Relaxed structures from a DFT study of Pd-Si divacancy in Pd2Si (P-62m)

They can include metastable forms and reference structures, such as a clean host or a free molecule. Learned potentials proposed many of the starting structures, and made any amorphous part.

A periodic cell (Pd71Si35), relaxed in r2SCAN:
106
Lattice="0 -11.2088 0 9.7071 5.6044 0 0 0 14.0048" pbc="T T T"
Si 3.159 -9.309 0.012
Si 0.018 -7.467 0.029
Pd 4.048 -7.103 0.038
Pd 1.53 -5.566 0.002
Pd 0.897 -1.431 0.007
Pd 4.765 0.063 0.039
Si 6.484 3.723 0.049
Si 3.252 -1.847 0.054
Pd 1.872 -7.888 1.639
Si 0.021 -11.087 1.655
Si 3.268 -5.595 1.731
Pd 2.081 -3.365 1.71
Pd 8.684 -3.282 1.69
Pd 8.986 -0.138 1.693
Si 6.467 -0.04 1.733
Pd 2.477 0.262 1.652
Pd 8.429 3.452 1.689
Pd 5.798 -5.757 1.794
Pd 5.037 -2.145 1.802
Pd 5.262 2.248 1.766
Pd 1.505 -5.597 3.436
Pd 8.03 -5.578 3.443
Si 6.474 -3.767 3.405
Si 0.031 -3.707 3.414
Pd 0.889 -1.458 3.407
Pd 7.388 1.467 3.449
Pd 4.011 -7.124 3.498
Pd 4.123 -4.166 3.515
Si 3.264 -1.88 3.545
Pd 7.28 -1.519 3.488
Pd 4.748 0.056 3.504
Si 6.475 3.737 3.482
Pd 0.848 -9.734 3.569
Si 3.198 -9.347 3.575
Si 9.677 -1.88 3.554
Pd 5.809 -5.696 5.232
Si 3.213 -5.607 5.244
Pd 1.972 -3.387 5.222
Si 6.49 0.016 5.233
Pd 9.02 -0.042 5.236
Pd 5.314 2.271 5.221
Pd 8.46 3.388 5.21
Si 9.687 5.556 5.24
Pd 1.875 -7.749 5.265
Pd 8.348 -3.432 5.271
Pd 5.143 -2.181 5.255
Pd 2.545 -0.069 5.251
Pd 0.862 -9.757 6.949
Si 3.216 -9.342 6.997
Pd 4.045 -7.115 6.976
Pd 1.511 -5.564 7.023
Pd 8.006 -5.625 7.016
Pd 4.118 -4.155 6.991
Si 0.004 -3.727 7.029
Si 3.258 -1.866 6.983
Si 9.686 -1.867 6.979
Pd 0.856 -1.502 7.024
Pd 7.289 -1.48 6.998
Pd 4.776 0.072 6.976
Pd 7.367 1.477 7.022
Si 6.466 3.724 6.996
Si 6.483 -3.755 7.216
Pd 1.909 -7.792 8.714
Pd 5.791 -5.76 8.712
Pd 8.526 -3.336 8.687
Pd 5.087 -2.153 8.692
Pd 2.544 -0.001 8.72
Si 3.252 -5.597 8.778
Si 9.683 -5.6 8.784
Pd 2.014 -3.401 8.797
Pd 8.997 -0.068 8.791
Si 6.484 -0.029 8.791
Pd 5.26 2.238 8.759
Pd 8.454 3.419 8.815
Si 3.213 -9.349 10.448
Si 3.291 -1.935 10.417
Pd 0.864 -9.731 10.473
Si 6.494 -7.432 10.455
Pd 4.022 -7.121 10.495
Pd 1.5 -5.635 10.54
Pd 4.211 -4.188 10.526
Si 9.634 -1.888 10.456
Pd 7.228 -1.577 10.543
Pd 4.744 0.033 10.482
Pd 7.357 1.496 10.536
Pd 7.993 -5.497 10.554
Si 0.028 -3.72 10.579
Pd 0.926 -1.46 10.551
Si 6.444 -0.007 12.248
Si 0.035 -11.151 12.301
Pd 5.79 -5.923 12.266
Si 3.248 -5.621 12.255
Pd 2.021 -3.392 12.268
Pd 4.927 -2.06 12.256
Pd 8.993 -0.081 12.274
Pd 5.209 2.229 12.262
Pd 8.481 3.426 12.276
Pd 1.899 -7.893 12.399
Pd 8.771 -3.28 12.363
Pd 2.505 0.241 12.37
Si 6.491 -3.753 12.973
Pd 7.97 -5.478 13.98
Pd 4.247 -4.145 13.965
Si 0.015 -3.707 14.001
Pd 7.208 -1.607 13.958
Pd 7.355 1.466 13.995

A periodic cell (Pd71Si35), relaxed in r2SCAN:
106
Lattice="0 -11.2088 0 9.7071 5.6044 0 0 0 14.0048" pbc="T T T"
Pd 0.852 -9.758 -0.001
Si 6.48 -7.338 -0.001
Pd 4.09 -7.094 -0.001
Si 3.278 -1.922 -0.001
Si 9.643 -1.912 -0.001
Pd 7.28 -1.498 -0.001
Pd 4.758 -0.009 -0.001
Si 3.242 1.852 -0.001
Pd 8.271 3.603 1.629
Pd 5.841 -5.721 1.742
Si 3.269 -5.607 1.718
Si 9.648 -5.575 1.693
Pd 1.975 -3.418 1.722
Si 6.465 -0.008 1.728
Pd 9.001 0.031 1.743
Pd 1.989 -7.843 1.751
Pd 8.545 -3.342 1.766
Pd 5.113 -2.166 1.78
Pd 2.548 -0.048 1.752
Pd 5.142 2.183 1.757
Si 6.471 -3.708 3.288
Pd 0.791 -1.517 3.438
Pd 0.905 -9.769 3.511
Si 0.017 -7.499 3.482
Si 6.479 -7.423 3.507
Pd 4.08 -7.09 3.522
Pd 1.532 -5.621 3.471
Pd 8.001 -5.525 3.509
Pd 4.117 -4.146 3.476
Si 3.217 -1.884 3.463
Pd 7.333 -1.477 3.483
Pd 4.768 0.005 3.523
Pd 7.326 1.525 3.461
Si 9.704 1.84 3.486
Si 3.255 1.859 3.499
Si 3.233 -5.594 5.247
Pd 1.972 -3.392 5.212
Pd 5.233 -2.235 5.243
Pd 2.548 -0.143 5.233
Si 0.009 -0.016 5.245
Si 6.485 0.006 5.239
Pd 9.02 0.033 5.226
Pd 8.364 3.449 5.243
Pd 1.929 -7.8 5.258
Pd 5.79 -5.603 5.27
Pd 8.534 -3.332 5.268
Pd 5.199 2.207 5.252
Pd 0.927 -9.781 7.001
Si 0.025 -7.498 7.001
Si 6.467 -7.435 7.001
Pd 4.075 -7.088 7.001
Pd 1.514 -5.59 7.001
Pd 8.009 -5.55 7.001
Pd 4.08 -4.115 7.001
Si 6.472 -3.704 7.001
Si 3.233 -1.878 7.001
Pd 0.821 -1.527 7.001
Pd 7.347 -1.457 7.002
Pd 4.764 -0.009 7.001
Pd 7.322 1.498 7
Si 3.267 1.86 7.001
Si 9.687 1.853 7.001
Pd 1.928 -7.8 8.743
Pd 5.79 -5.603 8.732
Pd 8.535 -3.332 8.734
Pd 5.2 2.207 8.75
Si 3.233 -5.594 8.755
Pd 1.971 -3.393 8.791
Pd 5.232 -2.234 8.759
Pd 2.548 -0.144 8.77
Si 0.009 -0.017 8.757
Si 6.485 0.007 8.763
Pd 9.02 0.036 8.776
Pd 8.363 3.449 8.758
Pd 0.905 -9.769 10.491
Si 0.017 -7.498 10.52
Si 6.479 -7.422 10.495
Pd 4.08 -7.09 10.479
Pd 1.532 -5.621 10.531
Pd 8.001 -5.524 10.492
Pd 4.117 -4.146 10.526
Si 3.217 -1.884 10.539
Pd 7.333 -1.477 10.518
Pd 4.768 0.005 10.479
Pd 7.326 1.526 10.543
Si 9.704 1.84 10.517
Si 3.255 1.859 10.503
Pd 0.791 -1.517 10.564
Si 6.471 -3.708 10.714
Pd 8.545 -3.341 12.237
Pd 5.114 -2.166 12.223
Pd 2.548 -0.047 12.249
Pd 5.141 2.183 12.245
Pd 1.989 -7.844 12.251
Pd 5.84 -5.721 12.26
Si 3.27 -5.607 12.284
Si 9.648 -5.574 12.309
Pd 1.976 -3.418 12.279
Si 6.465 -0.008 12.274
Pd 9.001 0.029 12.259
Pd 8.27 3.604 12.373
Pd 1.485 -5.65 14.003
Pd 4.159 -4.16 14.003
Pd 0.838 -1.5 14.003
Pd 7.302 1.533 14.003
Si 9.685 1.87 14.003

A periodic cell (Pd71Si35), relaxed in r2SCAN:
106
Lattice="0 -11.2088 0 9.7071 5.6044 0 0 0 14.0048" pbc="T T T"
Pd 4.024 -7.121 0.001
Pd 1.502 -5.635 0.046
Pd 4.214 -4.188 0.032
Pd 7.23 -1.577 0.049
Pd 7.359 1.496 0.042
Pd 7.995 -5.496 0.06
Si 0.03 -3.72 0.085
Pd 0.928 -1.46 0.056
Si 0.037 -11.151 1.807
Pd 5.793 -5.924 1.771
Si 3.25 -5.621 1.76
Pd 2.023 -3.392 1.774
Pd 4.928 -2.059 1.762
Pd 8.995 -0.081 1.78
Si 6.447 -0.007 1.754
Pd 5.211 2.229 1.767
Pd 8.482 3.427 1.782
Pd 1.902 -7.892 1.905
Pd 8.774 -3.279 1.869
Pd 2.508 0.241 1.875
Si 6.493 -3.753 2.475
Si 3.161 -9.309 3.522
Si 0.02 -7.467 3.54
Pd 4.05 -7.103 3.549
Pd 1.532 -5.566 3.513
Pd 7.972 -5.477 3.485
Pd 4.249 -4.145 3.47
Si 0.017 -3.707 3.507
Pd 7.21 -1.608 3.463
Pd 0.899 -1.431 3.518
Pd 7.358 1.466 3.501
Si 3.254 -1.847 3.565
Pd 4.767 0.063 3.55
Si 6.486 3.723 3.559
Pd 1.874 -7.888 5.15
Si 0.023 -11.086 5.166
Si 3.27 -5.595 5.242
Pd 2.083 -3.365 5.22
Pd 8.687 -3.281 5.201
Pd 8.988 -0.138 5.203
Si 6.469 -0.04 5.243
Pd 2.479 0.263 5.162
Pd 8.431 3.453 5.2
Pd 5.8 -5.757 5.305
Pd 5.039 -2.145 5.312
Pd 5.265 2.248 5.276
Pd 1.507 -5.597 6.946
Si 6.476 -3.767 6.916
Si 0.034 -3.707 6.924
Pd 0.891 -1.457 6.917
Pd 4.013 -7.124 7.009
Pd 8.032 -5.578 6.953
Pd 4.125 -4.166 7.025
Pd 7.282 -1.519 6.999
Pd 4.75 0.057 7.014
Pd 7.391 1.467 6.959
Si 6.478 3.737 6.993
Pd 0.85 -9.734 7.08
Si 3.2 -9.347 7.085
Si 3.266 -1.88 7.056
Si 9.679 -1.88 7.064
Pd 5.811 -5.695 8.743
Pd 1.974 -3.387 8.733
Si 6.492 0.016 8.743
Pd 9.022 -0.042 8.747
Pd 5.317 2.272 8.731
Pd 8.463 3.388 8.72
Pd 1.877 -7.749 8.775
Si 3.216 -5.606 8.754
Pd 8.35 -3.432 8.782
Pd 5.144 -2.18 8.766
Pd 2.547 -0.07 8.761
Si 9.689 5.556 8.75
Pd 0.864 -9.757 10.459
Si 3.218 -9.342 10.508
Pd 4.048 -7.115 10.487
Pd 1.513 -5.564 10.533
Pd 8.008 -5.625 10.527
Pd 4.12 -4.154 10.501
Si 0.007 -3.726 10.54
Si 3.26 -1.865 10.494
Si 9.688 -1.867 10.489
Pd 0.858 -1.502 10.534
Pd 7.291 -1.48 10.508
Pd 4.779 0.073 10.487
Pd 7.369 1.477 10.533
Si 6.468 3.724 10.507
Si 6.485 -3.755 10.726
Pd 1.911 -7.792 12.224
Pd 5.793 -5.759 12.223
Pd 8.528 -3.336 12.197
Pd 5.089 -2.153 12.202
Pd 2.546 -0.001 12.23
Si 3.254 -5.596 12.288
Si 9.685 -5.6 12.295
Pd 2.016 -3.401 12.308
Pd 8.999 -0.069 12.301
Si 6.487 -0.029 12.301
Pd 5.263 2.238 12.27
Pd 8.456 3.42 12.326
Si 3.293 -1.935 13.927
Pd 0.867 -9.731 13.984
Si 3.215 -9.349 13.958
Si 6.496 -7.432 13.965
Si 9.636 -1.888 13.967
Pd 4.747 0.033 13.992

A periodic cell (Pd71Si35), relaxed in r2SCAN:
106
Lattice="0 -11.2088 0 9.7071 5.6044 0 0 0 14.0048" pbc="T T T"
Si 6.51 -7.409 0.049
Pd 0.817 -1.498 0.035
Pd 0.857 -9.759 0.079
Si 3.223 -9.334 0.082
Pd 4.08 -7.092 0.063
Si 3.249 -1.901 0.096
Si 9.657 -1.886 0.084
Pd 4.767 0.054 0.055
Si 3.28 -5.57 1.727
Pd 2.022 -3.389 1.714
Pd 9.001 -0.084 1.688
Si 6.494 -0.041 1.714
Pd 1.917 -7.797 1.774
Si 9.585 -5.579 1.794
Pd 5.085 -2.148 1.819
Pd 2.533 -0.039 1.785
Pd 5.272 2.246 1.775
Pd 8.256 3.597 1.834
Pd 5.902 -5.702 1.928
Pd 8.434 -3.43 1.889
Si 6.483 -3.778 3.345
Pd 0.848 -9.749 3.543
Si 3.221 -9.346 3.505
Si 6.464 -7.458 3.505
Pd 4.035 -7.11 3.515
Pd 1.505 -5.573 3.458
Pd 4.099 -4.136 3.496
Si 0.007 -3.721 3.466
Si 3.241 -1.852 3.513
Si 9.686 -1.884 3.514
Pd 0.796 -1.495 3.473
Pd 7.308 -1.471 3.501
Pd 4.774 0.068 3.523
Pd 7.391 1.449 3.461
Pd 5.92 -5.627 5.061
Pd 8.203 -3.588 5.091
Pd 8.265 3.531 5.141
Pd 1.868 -7.741 5.243
Si 3.226 -5.589 5.225
Si 9.591 -5.631 5.169
Pd 1.981 -3.386 5.239
Pd 5.164 -2.189 5.222
Pd 2.528 -0.082 5.231
Si 6.511 0.016 5.244
Pd 5.332 2.275 5.234
Pd 9.045 -0.043 5.266
Pd 0.836 -9.75 6.887
Si 3.21 -9.331 6.894
Pd 4.077 -7.087 6.927
Pd 4.16 -4.163 6.949
Si 3.239 -1.868 6.918
Pd 4.771 0.064 6.934
Si 0.011 -7.465 6.985
Pd 1.54 -5.565 7.04
Pd 8 -5.59 7.02
Pd 0.8 -1.511 6.969
Pd 7.313 -1.514 6.969
Pd 7.392 1.481 7.022
Si 6.482 3.739 7.006
Si 0.025 -3.744 7.073
Si 6.498 -3.747 7.192
Pd 1.945 -7.819 8.692
Pd 5.794 -5.754 8.716
Si 9.702 -5.587 8.749
Pd 8.582 -3.309 8.7
Pd 5.035 -2.129 8.664
Pd 2.545 -0.032 8.668
Si 6.464 -0.047 8.746
Pd 5.225 2.227 8.703
Si 3.295 -5.575 8.754
Pd 2.096 -3.354 8.76
Pd 8.985 -0.109 8.789
Pd 8.403 3.459 8.81
Si 3.25 -1.873 10.444
Si 9.704 -1.869 10.438
Si 6.481 3.738 10.432
Pd 0.913 -9.773 10.46
Pd 4.034 -7.109 10.453
Pd 1.53 -5.591 10.492
Pd 7.948 -5.443 10.546
Si 0.003 -3.735 10.525
Pd 7.208 -1.62 10.546
Pd 0.873 -1.487 10.504
Pd 4.763 0.055 10.456
Pd 7.332 1.469 10.498
Si 3.239 1.865 10.457
Pd 4.259 -4.136 10.554
Si 6.477 -3.728 11.831
Pd 5.78 -5.948 12.224
Pd 8.749 -3.221 12.236
Pd 8.989 -0.048 12.242
Pd 8.421 3.45 12.223
Si 0.018 -11.192 12.267
Pd 1.978 -7.852 12.261
Si 3.259 -5.625 12.261
Pd 2.015 -3.401 12.269
Pd 4.889 -2.025 12.265
Pd 2.561 0 12.288
Si 6.449 0 12.27
Pd 5.185 2.222 12.258
Pd 7.942 -5.442 13.95
Si 0.023 -3.754 13.91
Pd 1.524 -5.622 13.988
Pd 4.256 -4.17 13.984
Pd 7.227 -1.609 13.966
Pd 7.364 1.521 14.003

A periodic cell (Pd71Si35), relaxed in r2SCAN:
106
Lattice="0 -11.2088 0 9.7071 5.6044 0 0 0 14.0048" pbc="T T T"
Pd 7.211 -1.584 0.006
Pd 0.827 -1.5 0.003
Si 6.476 -7.448 0.053
Pd 4.11 -7.054 0.077
Pd 4.383 -4.178 0.143
Pd 7.73 -5.4 0.241
Pd 1.947 -7.837 1.747
Si 3.218 -5.577 1.747
Si 9.686 -5.585 1.748
Si 6.375 -3.935 1.747
Pd 2.005 -3.41 1.748
Pd 8.703 -3.178 1.748
Pd 4.949 -2.017 1.747
Pd 9.01 -0.07 1.747
Pd 2.544 -0.007 1.748
Si 6.495 -0.018 1.747
Pd 5.322 2.271 1.747
Pd 8.392 3.438 1.747
Pd 7.73 -5.4 3.254
Si 6.476 -7.448 3.441
Pd 4.11 -7.054 3.418
Pd 4.383 -4.178 3.351
Pd 0.863 -9.762 3.534
Si 3.232 -9.307 3.5
Pd 1.522 -5.612 3.512
Si 0.017 -3.748 3.52
Si 3.266 -1.887 3.522
Pd 7.211 -1.584 3.488
Pd 0.826 -1.5 3.492
Pd 4.764 0.083 3.51
Pd 7.366 1.468 3.512
Si 9.661 -1.876 3.583
Pd 2.01 -7.82 5.233
Si 3.342 -5.586 5.189
Si 9.611 -5.587 5.197
Pd 2.126 -3.376 5.155
Pd 2.551 -0.065 5.246
Pd 8.989 -0.09 5.226
Si 6.451 -0.031 5.226
Pd 5.222 2.264 5.248
Pd 8.278 3.555 5.167
Pd 5.82 -5.769 5.289
Pd 8.499 -3.363 5.284
Pd 5.027 -2.139 5.289
Pd 1.526 -5.581 6.924
Si 6.456 -3.738 6.853
Pd 0.814 -1.528 6.922
Pd 0.905 -9.771 6.987
Si 3.236 -9.328 6.986
Si 6.469 -7.454 7.044
Pd 4.046 -7.093 7.049
Pd 4.108 -4.148 7.008
Si 0.002 -3.756 6.98
Si 3.231 -1.866 7.006
Si 9.705 -1.887 6.973
Pd 7.281 -1.497 6.995
Pd 4.762 0.066 7.022
Pd 7.363 1.487 6.951
Pd 8.007 -5.553 7.052
Pd 1.847 -7.761 8.75
Pd 5.782 -5.62 8.75
Pd 1.947 -3.396 8.75
Pd 8.554 -3.309 8.75
Pd 5.132 -2.178 8.749
Pd 2.533 -0.134 8.749
Si 0.042 -0.025 8.75
Si 6.494 0.014 8.749
Pd 9.028 -0.034 8.75
Pd 5.295 2.254 8.75
Pd 8.426 3.403 8.75
Si 3.178 -5.59 8.75
Pd 8.007 -5.553 10.448
Pd 0.905 -9.772 10.512
Si 3.236 -9.328 10.513
Si 6.469 -7.454 10.456
Pd 4.046 -7.093 10.451
Pd 4.108 -4.148 10.492
Si 0.002 -3.756 10.522
Si 3.231 -1.866 10.493
Si 9.705 -1.887 10.526
Pd 7.281 -1.497 10.504
Pd 4.762 0.066 10.477
Pd 7.363 1.487 10.548
Pd 1.526 -5.581 10.576
Si 6.456 -3.737 10.65
Pd 0.814 -1.528 10.577
Pd 5.82 -5.769 12.211
Pd 8.5 -3.363 12.216
Pd 5.027 -2.138 12.211
Pd 2.01 -7.82 12.267
Si 3.342 -5.586 12.31
Si 9.611 -5.587 12.303
Pd 2.125 -3.376 12.344
Pd 2.551 -0.065 12.254
Pd 8.989 -0.09 12.274
Si 6.451 -0.032 12.274
Pd 5.221 2.264 12.251
Pd 8.279 3.555 12.332
Si 9.661 -1.876 13.917
Pd 0.864 -9.762 13.966
Si 3.232 -9.307 13.999
Pd 1.522 -5.612 13.988
Si 0.016 -3.748 13.981
Si 3.265 -1.887 13.978
Pd 4.764 0.083 13.989
Pd 7.366 1.468 13.987

A periodic cell (Pd71Si35), relaxed in r2SCAN:
106
Lattice="0 -11.2088 0 9.7071 5.6044 0 0 0 14.0048" pbc="T T T"
Si 9.638 -1.898 -0.001
Pd 7.292 1.485 -0.001
Pd 8.129 -3.744 1.461
Pd 8.119 3.753 1.461
Pd 2.01 -7.816 1.719
Si 3.284 -5.607 1.698
Si 9.691 -5.604 1.692
Pd 1.986 -3.41 1.715
Si 6.45 0.002 1.726
Pd 9.019 0.003 1.741
Pd 5.829 -5.599 1.85
Pd 5.108 -2.167 1.791
Pd 2.542 -0.006 1.771
Pd 5.104 2.168 1.794
Pd 0.814 -9.706 3.441
Pd 0.803 -1.509 3.437
Pd 7.366 -1.531 3.416
Pd 7.362 1.532 3.417
Si 3.223 -9.341 3.478
Si 0.026 -7.456 3.494
Si 6.463 -7.462 3.459
Pd 4.082 -7.078 3.517
Pd 1.552 -5.612 3.468
Pd 4.07 -4.124 3.511
Si 0.024 -3.762 3.49
Si 6.456 -3.739 3.455
Si 3.214 -1.867 3.467
Pd 4.771 -0.003 3.538
Pd 8.023 -5.598 3.566
Pd 1.948 -7.819 5.241
Pd 1.929 -3.4 5.238
Pd 5.261 -2.228 5.237
Si 0.02 -0.001 5.246
Pd 2.535 -0.017 5.21
Si 6.506 -0.001 5.213
Pd 9.015 0.003 5.196
Pd 5.25 2.22 5.239
Si 3.23 -5.602 5.259
Pd 5.779 -5.587 5.264
Pd 8.459 -3.371 5.265
Pd 8.438 3.383 5.264
Pd 0.884 -9.742 7.001
Si 0.004 -7.487 7.001
Pd 4.085 -7.102 7
Pd 1.503 -5.61 7
Pd 8.004 -5.598 7.001
Pd 4.071 -4.097 7.001
Si 6.475 -3.727 7.001
Si 3.247 -1.85 7.001
Pd 0.869 -1.477 7
Pd 7.346 -1.458 7.001
Pd 4.772 -0.004 7.001
Pd 7.342 1.46 7.001
Si 3.259 1.852 7.001
Si 9.705 1.874 7
Si 6.479 3.734 7.001
Si 3.23 -5.603 8.742
Pd 5.779 -5.588 8.738
Pd 8.46 -3.372 8.736
Pd 8.438 3.383 8.737
Pd 1.949 -7.819 8.76
Pd 1.928 -3.401 8.763
Pd 5.261 -2.228 8.765
Si 0.02 -0.001 8.755
Pd 2.534 -0.017 8.791
Si 6.506 -0.001 8.788
Pd 9.015 0.004 8.805
Pd 5.25 2.22 8.761
Pd 8.023 -5.598 10.435
Si 3.223 -9.341 10.525
Si 0.026 -7.456 10.507
Si 6.463 -7.462 10.541
Pd 4.083 -7.078 10.484
Pd 1.552 -5.612 10.534
Pd 4.07 -4.124 10.489
Si 0.023 -3.762 10.511
Si 6.456 -3.739 10.547
Si 3.214 -1.868 10.533
Pd 4.771 -0.002 10.464
Pd 0.814 -9.707 10.561
Pd 0.803 -1.51 10.565
Pd 7.367 -1.53 10.586
Pd 7.362 1.533 10.583
Pd 5.829 -5.598 12.152
Pd 5.108 -2.168 12.21
Pd 2.541 -0.006 12.231
Pd 5.105 2.169 12.208
Pd 2.009 -7.816 12.282
Si 3.284 -5.607 12.303
Si 9.691 -5.604 12.31
Pd 1.987 -3.409 12.286
Si 6.451 0.003 12.276
Pd 9.019 0.006 12.26
Pd 8.128 -3.745 12.541
Pd 8.119 3.753 12.541
Pd 0.861 -9.7 14.003
Si 3.295 -9.277 14.003
Pd 4.217 -7.046 14.003
Pd 1.483 -5.616 14.003
Si 7.28 -5.6 14.003
Pd 4.203 -4.159 14.003
Si 3.289 -1.928 14.003
Pd 0.855 -1.512 14.003
Pd 7.293 -1.478 14.002
Pd 4.739 0.001 14.003
Si 9.641 1.889 14.003

A periodic cell (Pd71Si35), relaxed in r2SCAN:
106
Lattice="0 -11.2088 0 9.7071 5.6044 0 0 0 14.0048" pbc="T T T"
Pd 1.492 -5.627 0.043
Pd 0.855 -1.488 0.02
Pd 7.361 1.45 0.015
Pd 6.694 -3.689 0.053
Si 9.7 1.868 0.07
Pd 8.308 3.584 1.616
Pd 5.81 -5.912 1.713
Si 9.693 -5.557 1.728
Pd 4.936 -2.035 1.731
Pd 8.941 -0.192 1.678
Si 6.475 -0.045 1.719
Pd 5.231 2.243 1.749
Pd 1.985 -7.865 1.77
Si 3.25 -5.617 1.754
Pd 1.935 -3.426 1.796
Pd 8.794 -3.202 1.798
Pd 2.575 -0.018 1.759
Si 6.509 -3.719 2.408
Pd 7.399 1.481 3.435
Pd 4.064 -7.091 3.53
Pd 1.52 -5.622 3.5
Pd 7.956 -5.435 3.459
Pd 4.261 -4.134 3.451
Si 3.229 -1.867 3.506
Pd 7.233 -1.607 3.485
Pd 0.802 -1.49 3.467
Pd 4.791 0.07 3.519
Si 3.263 1.879 3.541
Si 6.513 3.759 3.504
Pd 0.935 -9.775 3.583
Si 0.035 -3.747 3.586
Si 9.704 -1.869 3.609
Si 3.279 -5.588 5.239
Pd 2.067 -3.372 5.193
Pd 8.992 -0.073 5.236
Si 6.482 0.005 5.233
Pd 5.295 2.262 5.242
Pd 8.348 3.475 5.214
Pd 1.964 -7.795 5.302
Pd 5.817 -5.76 5.291
Pd 8.577 -3.315 5.324
Pd 5.03 -2.109 5.296
Pd 2.574 -0.126 5.269
Si 9.695 5.596 5.252
Si 6.473 -3.73 6.8
Pd 0.932 -9.786 7.031
Si 3.258 -9.321 7.041
Si 0.009 -7.494 7.041
Si 6.479 -7.453 7.047
Pd 4.085 -7.091 7.042
Pd 1.529 -5.569 7.001
Pd 8.011 -5.559 7.007
Pd 4.133 -4.144 6.989
Si 0.006 -3.752 7.04
Si 3.259 -1.857 7.031
Pd 0.826 -1.535 6.995
Pd 7.273 -1.491 7
Pd 4.785 0.09 7.027
Pd 7.367 1.487 7.005
Pd 1.955 -7.787 8.74
Pd 8.498 -3.353 8.739
Pd 9.005 -0.058 8.743
Si 3.279 -5.568 8.769
Pd 5.813 -5.607 8.786
Pd 2.044 -3.363 8.776
Pd 5.093 -2.165 8.769
Pd 2.573 -0.136 8.766
Si 6.477 0 8.775
Pd 5.291 2.251 8.805
Pd 8.375 3.45 8.776
Si 9.706 5.589 8.759
Si 0.004 -7.49 10.428
Si 0.029 -3.74 10.446
Pd 0.93 -9.77 10.453
Si 6.5 -7.443 10.526
Pd 4.07 -7.085 10.506
Pd 1.513 -5.604 10.485
Pd 8.017 -5.532 10.543
Pd 0.817 -1.495 10.543
Pd 7.295 -1.507 10.506
Pd 4.786 0.049 10.525
Si 3.265 1.879 10.505
Pd 4.118 -4.128 10.584
Si 3.243 -1.86 10.557
Pd 7.404 1.478 10.561
Si 6.479 -3.731 10.807
Pd 1.907 -7.807 12.238
Pd 8.659 -3.277 12.204
Pd 2.555 -0.042 12.249
Pd 5.273 2.248 12.247
Pd 5.816 -5.743 12.279
Si 3.192 -5.619 12.27
Si 9.675 -5.579 12.305
Pd 1.86 -3.444 12.26
Pd 5.149 -2.125 12.267
Pd 8.974 -0.18 12.339
Si 6.522 -0.046 12.306
Pd 8.326 3.553 12.388
Si 6.478 -7.428 13.95
Si 3.251 -1.873 13.921
Pd 0.883 -9.773 13.989
Pd 4.033 -7.106 13.974
Pd 4.025 -4.157 13.982
Si 9.613 -1.895 13.968
Pd 4.799 0.052 13.976
Si 3.243 1.869 13.982

A periodic cell (Pd71Si35), relaxed in r2SCAN:
106
Lattice="0 -11.2088 0 9.7071 5.6044 0 0 0 14.0048" pbc="T T T"
Pd 4.783 -0.002 0.076
Si 3.263 1.834 0.058
Pd 1.912 -7.762 1.713
Pd 5.821 -5.914 1.716
Si 3.321 -5.556 1.707
Si 9.615 -5.565 1.707
Pd 2.147 -3.314 1.707
Pd 8.677 -3.217 1.716
Pd 2.517 -0.183 1.712
Si 6.529 -0.089 1.706
Pd 8.995 -0.119 1.708
Pd 5.253 2.233 1.714
Pd 8.283 3.52 1.708
Pd 4.784 -0.004 3.346
Pd 0.947 -9.795 3.446
Si 0.028 -7.454 3.432
Pd 1.535 -5.521 3.435
Si 3.199 -1.877 3.432
Si 3.264 1.832 3.356
Pd 3.996 -7.117 3.467
Pd 7.942 -5.44 3.499
Pd 4.261 -4.115 3.452
Pd 7.238 -1.586 3.487
Pd 0.762 -1.521 3.463
Pd 7.361 1.455 3.457
Si 9.686 1.861 3.488
Si 6.467 3.725 3.463
Si 6.485 -3.718 4.446
Pd 1.832 -7.74 5.199
Pd 5.765 -5.875 5.191
Si 3.247 -5.562 5.211
Si 9.689 -5.594 5.221
Pd 2.072 -3.364 5.226
Pd 8.708 -3.24 5.189
Pd 4.944 -2.053 5.176
Pd 2.572 -0.116 5.18
Pd 8.996 -0.065 5.234
Si 6.453 -0.031 5.207
Pd 5.235 2.22 5.175
Pd 8.332 3.487 5.238
Pd 0.938 -9.791 6.943
Si 0.009 -7.435 6.948
Pd 3.996 -7.111 6.928
Si 3.244 1.869 6.923
Si 6.478 3.725 6.937
Pd 1.53 -5.536 6.978
Pd 7.912 -5.403 6.985
Pd 4.297 -4.142 6.988
Si 3.213 -1.879 6.952
Pd 7.209 -1.639 6.976
Pd 0.805 -1.504 6.96
Pd 4.777 0.081 6.957
Pd 7.346 1.461 6.96
Si 9.69 1.872 6.979
Si 6.484 -3.746 8.572
Pd 1.892 -7.777 8.711
Pd 5.768 -5.968 8.71
Si 3.265 -5.584 8.716
Si 9.678 -5.591 8.717
Pd 2.065 -3.359 8.716
Pd 8.757 -3.219 8.711
Pd 4.91 -2.028 8.713
Pd 2.554 -0.093 8.713
Pd 8.982 -0.07 8.715
Si 6.479 -0.031 8.716
Pd 5.24 2.259 8.711
Pd 8.364 3.472 8.715
Si 9.691 1.872 10.445
Pd 0.936 -9.789 10.479
Si 0.003 -7.433 10.475
Pd 3.996 -7.111 10.493
Pd 1.528 -5.539 10.453
Pd 7.918 -5.401 10.451
Pd 4.292 -4.148 10.451
Si 3.213 -1.883 10.472
Pd 7.208 -1.63 10.463
Pd 0.806 -1.504 10.472
Pd 4.776 0.083 10.466
Pd 7.346 1.464 10.47
Si 3.243 1.87 10.495
Si 6.484 3.73 10.483
Pd 1.839 -7.744 12.229
Pd 5.764 -5.899 12.232
Si 3.25 -5.563 12.218
Si 9.684 -5.59 12.207
Pd 2.064 -3.368 12.209
Pd 8.726 -3.23 12.235
Pd 4.923 -2.038 12.245
Pd 2.571 -0.107 12.245
Pd 8.996 -0.057 12.201
Si 6.452 -0.031 12.222
Pd 8.335 3.485 12.196
Pd 5.233 2.221 12.25
Si 6.481 -3.717 12.817
Pd 7.926 -5.419 13.923
Pd 7.227 -1.606 13.935
Si 9.687 1.862 13.926
Pd 0.944 -9.793 13.985
Si 0.023 -7.455 14.001
Pd 3.998 -7.116 13.965
Pd 1.535 -5.524 13.992
Pd 4.281 -4.113 13.968
Si 3.2 -1.878 13.998
Pd 0.763 -1.518 13.962
Pd 7.358 1.456 13.97
Si 6.469 3.729 13.972
